Relaxed surfaces of Pd3Se8 (R-3)

Miller indices refer to the conventional cell with roughly a = 9.0 Å, c = 10.4 Å. A slab's termination, or an adsorbate's site, needn't be the most stable one. Unless it was free, the lattice is the bulk crystal's, which may come from another functional.

A (10-11) slab with S added as an adsorbate (6 Pd, 1 S and 16 Se atoms), relaxed in RPBE with the first 11 atoms held:
23
Lattice="6.313 0 0 -0.1953 6.31 0 0 0 25.1672" pbc="T T F"
Se -0.041 1.739 5.855
Se 1.651 5.017 5.977
Pd 5.63 5.677 6.703
Se 3.339 0.077 7.177
Se 5.049 3.224 7.23
Se 0.274 0.283 9.054
Se 1.958 3.451 9.108
Pd 5.825 2.752 9.762
Pd 2.571 5.907 9.762
Se 3.379 2.054 10.416
Se 5.062 5.221 10.47
Se 0.259 2.185 12.213
Se 1.946 5.352 12.261
Pd 5.793 6.036 12.89
Se 3.592 0.367 13.586
Se 5.239 3.606 13.578
Se 0.357 0.538 15.517
Se 2.048 3.75 15.637
Pd 5.956 2.934 16.121
Pd 2.557 6.219 16.191
Se 3.532 2.253 16.906
Se 5.894 5.159 17.324
S 3.916 5.758 18.042

A (10-11) slab with S added as an adsorbate (6 Pd, 1 S and 16 Se atoms), relaxed in RPBE with the first 11 atoms held:
23
Lattice="6.313 0 0 -0.1953 6.31 0 0 0 25.1672" pbc="T T F"
Se -0.041 1.739 5.855
Se 1.651 5.017 5.977
Pd 5.63 5.677 6.703
Se 3.339 0.077 7.177
Se 5.049 3.224 7.23
Se 0.274 0.283 9.054
Se 1.958 3.451 9.108
Pd 5.825 2.752 9.762
Pd 2.571 5.907 9.762
Se 3.379 2.054 10.416
Se 5.062 5.221 10.47
Se 0.273 2.208 12.225
Se 1.972 5.379 12.308
Pd 5.831 6.063 12.883
Se 3.641 0.414 13.59
Se 5.298 3.633 13.619
Se 0.527 0.554 15.765
Se 1.953 3.817 15.963
Pd 5.919 2.946 16.284
Pd 2.792 6.173 16.28
Se 5.169 5.304 16.959
Se 4.134 1.736 17.583
S 2.574 3.279 18.036

A (10-11) slab with S added as an adsorbate (6 Pd, 1 S and 16 Se atoms), relaxed in RPBE with the first 11 atoms held:
23
Lattice="6.313 0 0 -0.1953 6.31 0 0 0 25.1672" pbc="T T F"
Se 3.518 2.108 5.635
Se 5.058 5.259 5.663
Pd 5.848 2.896 6.383
Pd 2.693 6.058 6.406
Se 1.986 3.619 6.804
Se 0.399 0.472 6.874
Se 5.269 3.543 9.033
Se 3.584 0.374 9.084
Pd 5.825 6.008 9.752
Se 1.948 5.332 10.419
Se 0.263 2.162 10.47
Se 5.02 5.187 12.159
Se 3.331 2.026 12.271
Pd 5.794 2.719 12.915
Pd 2.519 5.88 12.918
Se 0.236 0.266 13.586
Se 1.906 3.421 13.602
Se 3.331 0.088 15.395
Se 5.032 3.291 15.4
Pd 5.581 5.748 15.954
Se 6.145 1.783 16.862
Se 1.518 5.188 16.994
S 1.798 0.105 18.702

A (10-11) slab (6 Pd and 16 Se atoms), relaxed in RPBE with the first 11 atoms held:
22
Lattice="6.313 0 0 -0.1953 6.31 0 0 0 25.1672" pbc="T T F"
Se -0.041 1.739 5.855
Se 1.651 5.017 5.977
Pd 5.63 5.677 6.703
Se 3.339 0.077 7.177
Se 5.049 3.224 7.23
Se 0.274 0.283 9.054
Se 1.958 3.451 9.108
Pd 5.825 2.752 9.762
Pd 2.571 5.907 9.762
Se 3.379 2.054 10.416
Se 5.062 5.221 10.47
Se 0.275 2.212 12.243
Se 1.961 5.374 12.297
Pd 5.816 6.065 12.867
Se 3.633 0.365 13.609
Se 5.359 3.663 13.67
Se 0.458 0.594 15.919
Se 2.032 3.731 15.953
Pd 5.909 3.009 16.398
Pd 2.738 6.163 16.373
Se 3.574 2.217 17.108
Se 5.107 5.368 17.096

A (10-11) slab with O added as an adsorbate (1 O, 6 Pd and 16 Se atoms), relaxed in RPBE with the first 11 atoms held:
23
Lattice="6.313 0 0 -0.1953 6.31 0 0 0 25.1672" pbc="T T F"
Se 3.518 2.108 5.635
Se 5.058 5.259 5.663
Pd 5.848 2.896 6.383
Pd 2.693 6.058 6.406
Se 1.986 3.619 6.804
Se 0.399 0.472 6.874
Se 5.269 3.543 9.033
Se 3.584 0.374 9.084
Pd 5.825 6.008 9.752
Se 1.948 5.332 10.419
Se 0.263 2.162 10.47
Se 3.362 1.997 12.228
Se 5.051 5.161 12.168
Pd 5.819 2.675 12.906
Pd 2.559 5.858 12.912
Se 0.279 0.255 13.571
Se 1.982 3.394 13.613
Se 5.007 3.169 15.333
Se 3.285 0.045 15.471
Pd 5.576 5.623 15.888
Se 1.595 4.951 16.633
Se 6.213 1.579 16.959
O 5.205 1.606 18.276

A (10-11) slab with O added as an adsorbate (1 O, 6 Pd and 16 Se atoms), relaxed in RPBE with the first 11 atoms held:
23
Lattice="6.313 0 0 -0.1953 6.31 0 0 0 25.1672" pbc="T T F"
Se -0.041 1.739 5.855
Se 1.651 5.017 5.977
Pd 5.63 5.677 6.703
Se 3.339 0.077 7.177
Se 5.049 3.224 7.23
Se 0.274 0.283 9.054
Se 1.958 3.451 9.108
Pd 5.825 2.752 9.762
Pd 2.571 5.907 9.762
Se 3.379 2.054 10.416
Se 5.062 5.221 10.47
Se 0.249 2.211 12.243
Se 1.953 5.372 12.283
Pd 5.795 6.066 12.872
Se 3.611 0.382 13.589
Se 5.222 3.651 13.588
Se 0.342 0.618 15.676
Se 1.886 3.867 15.825
Pd 5.816 3.039 16.26
Pd 2.622 0.009 16.408
Se 3.391 2.39 17.046
Se 5.632 5.283 17.369
O 4.012 5.786 17.701

A (10-11) slab with CO added as an adsorbate (1 C, 1 O, 6 Pd and 16 Se atoms), relaxed in RPBE with the first 11 atoms held:
24
Lattice="6.313 0 0 -0.1953 6.31 0 0 0 25.1672" pbc="T T F"
Se -0.041 1.739 5.855
Se 1.651 5.017 5.977
Pd 5.63 5.677 6.703
Se 3.339 0.077 7.177
Se 5.049 3.224 7.23
Se 0.274 0.283 9.054
Se 1.958 3.451 9.108
Pd 5.825 2.752 9.762
Pd 2.571 5.907 9.762
Se 3.379 2.054 10.416
Se 5.062 5.221 10.47
Se 1.969 5.319 12.231
Se 0.279 2.17 12.266
Pd 5.852 6.004 12.934
Se 3.626 0.417 13.437
Se 5.302 3.559 13.738
Se 0.43 0.487 15.453
Se 2.12 3.777 15.57
Pd 2.709 6.208 16.024
Pd 5.977 3.063 16.21
Se 3.441 2.249 16.859
Se 5.046 5.591 16.86
C 0.101 2.782 18.101
O 0.321 2.693 19.223

A (10-11) slab with CO added as an adsorbate (1 C, 1 O, 6 Pd and 16 Se atoms), relaxed in RPBE with the first 11 atoms held:
24
Lattice="6.313 0 0 -0.1953 6.31 0 0 0 25.1672" pbc="T T F"
Se -0.041 1.739 5.855
Se 1.651 5.017 5.977
Pd 5.63 5.677 6.703
Se 3.339 0.077 7.177
Se 5.049 3.224 7.23
Se 0.274 0.283 9.054
Se 1.958 3.451 9.108
Pd 5.825 2.752 9.762
Pd 2.571 5.907 9.762
Se 3.379 2.054 10.416
Se 5.062 5.221 10.47
Se 0.276 2.213 12.238
Se 1.962 5.373 12.296
Pd 5.821 6.067 12.865
Se 3.638 0.363 13.611
Se 5.355 3.663 13.664
Se 0.47 0.592 15.899
Se 2.044 3.725 15.932
Pd 2.754 6.161 16.343
Pd 5.919 3.006 16.373
Se 3.584 2.213 17.086
Se 5.123 5.368 17.075
C 5.309 3.361 21.208
O 5.519 4.374 21.684
